Relaxed surfaces of TiVN2 (R-3m)

Miller indices refer to the conventional cell with roughly a = 3.0 Å, c = 14.5 Å. A slab's termination, or an adsorbate's site, needn't be the most stable one. Unless it was free, the lattice is the bulk crystal's, which may come from another functional.

A (10-14) slab (40 N, 20 Ti and 20 V atoms), relaxed in r2SCAN:
80
Lattice="6.6302 0 0 -1.1895 10.631 0 0 0 23.2711" pbc="T T F"
N 6.581 0.024 7.333
N 2.671 5.34 7.333
N 3.97 1.351 7.405
N 1.284 2.686 7.398
N 5.328 3.996 7.432
N 0.06 6.667 7.405
N 4.004 8.001 7.398
N 1.418 9.312 7.432
V 1.949 0.694 7.522
Ti 5.968 2.032 7.531
Ti 0.719 4.678 7.542
V 4.669 6.01 7.522
Ti 2.058 7.348 7.531
Ti 3.439 9.994 7.542
V 3.256 3.319 7.581
V -0.653 8.635 7.581
V 0.003 0.064 9.464
N 1.956 0.723 9.532
Ti 3.907 1.381 9.52
N 5.895 2.034 9.518
Ti 5.26 4.039 9.525
N 0.675 4.699 9.487
V 2.724 5.38 9.464
N 4.677 6.039 9.532
Ti -0.003 6.696 9.52
N 1.985 7.35 9.518
Ti 1.35 9.355 9.525
N 3.395 10.014 9.487
V 1.249 2.677 9.613
N 3.271 3.364 9.568
V 3.97 7.992 9.613
N -0.639 8.679 9.568
N 6.58 0.064 11.615
Ti 1.91 0.723 11.636
Ti 3.271 3.381 11.636
N 5.281 4.049 11.597
V 0.69 4.746 11.568
N 2.67 5.379 11.615
Ti 4.631 6.039 11.636
Ti -0.639 8.696 11.636
N 1.372 9.365 11.597
V 3.41 10.062 11.568
N 3.871 1.382 11.656
V 5.851 2.016 11.703
N 1.26 2.713 11.674
N -0.039 6.698 11.656
V 1.941 7.331 11.703
N 3.98 8.028 11.674
N 1.865 0.723 13.74
Ti 1.281 2.722 13.746
N 3.27 3.398 13.703
V 5.292 4.085 13.658
N 4.585 6.039 13.74
Ti 4.002 8.038 13.746
N -0.64 8.714 13.703
V 1.382 9.4 13.658
Ti 6.544 0.065 13.751
V 3.818 1.382 13.807
N 5.866 2.063 13.784
N 0.647 4.727 13.753
Ti 2.634 5.381 13.751
V -0.092 6.698 13.807
N 1.957 7.378 13.784
N 3.367 10.043 13.753
V 1.872 0.752 15.75
Ti 5.823 2.083 15.729
V 3.285 3.442 15.69
Ti 0.573 4.729 15.74
V 4.593 6.068 15.75
Ti 1.913 7.399 15.729
V -0.625 8.758 15.69
Ti 3.293 10.045 15.74
N 1.213 2.766 15.839
N 3.933 8.081 15.839
N 6.481 0.095 15.866
N 3.87 1.422 15.938
N 5.257 4.076 15.873
N 2.571 5.41 15.866
N -0.04 6.737 15.938
N 1.347 9.391 15.873

A (10-17) slab (32 N, 16 Ti and 16 V atoms, net moment 0.1 μB), relaxed in r2SCAN:
64
Lattice="5.9856 0 0 -1.5009 7.7315 0 0 0 27.5283" pbc="T T F"
Ti 0.004 6.102 7.535
N 1.434 7.261 7.774
N 4.538 7.253 7.829
V 4.441 0.729 8.304
V 1.48 0.895 8.421
N -0.01 2.237 8.549
N 2.998 2.251 8.505
Ti 4.465 3.54 9.023
Ti 1.536 3.564 9.019
N 0.015 5.11 9.215
N 3.017 4.997 9.298
V 4.394 6.414 9.75
V 1.677 6.464 9.752
N 1.509 0.198 10.193
N 4.522 0.214 10.181
Ti -0.012 1.631 10.578
Ti 2.984 1.627 10.602
N 1.475 3.077 10.926
N 4.467 3.069 10.925
V -0.06 4.537 11.33
V 2.93 4.529 11.358
N 1.472 5.937 11.76
N 4.456 5.933 11.77
Ti -0.001 7.371 12.129
Ti 2.984 7.352 12.167
N 0.041 1.015 12.585
N 3.029 1.021 12.59
V 1.575 2.482 12.929
V 4.591 2.469 12.926
N 0.034 3.922 13.356
N 3.034 3.915 13.372
Ti 1.497 5.32 13.745
Ti 4.496 5.33 13.784
N -0.026 6.728 14.172
N 2.959 6.735 14.156
V -0.066 0.436 14.6
V 2.903 0.449 14.602
N 1.468 1.904 14.943
N 4.465 1.897 14.938
Ti 0.009 3.279 15.399
Ti 3.01 3.298 15.361
N 1.538 4.717 15.758
N 4.522 4.713 15.768
V 0.068 6.114 16.198
V 3.063 6.121 16.171
N -1.467 7.573 16.602
N 1.527 7.581 16.603
Ti 1.521 1.288 16.95
Ti 4.511 1.292 16.926
N 0 2.721 17.335
N 2.973 2.705 17.347
V 1.6 4.236 17.778
V 4.317 4.187 17.776
N 2.976 5.653 18.231
N -0.007 5.54 18.313
Ti 1.528 7.111 18.505
Ti 4.457 7.086 18.51
N 1.519 0.682 18.979
N 4.497 0.668 19.024
V 0.029 2.024 19.108
V 3.054 2.19 19.225
N 1.455 3.397 19.7
N 4.56 3.389 19.754
Ti 0.004 4.548 19.994
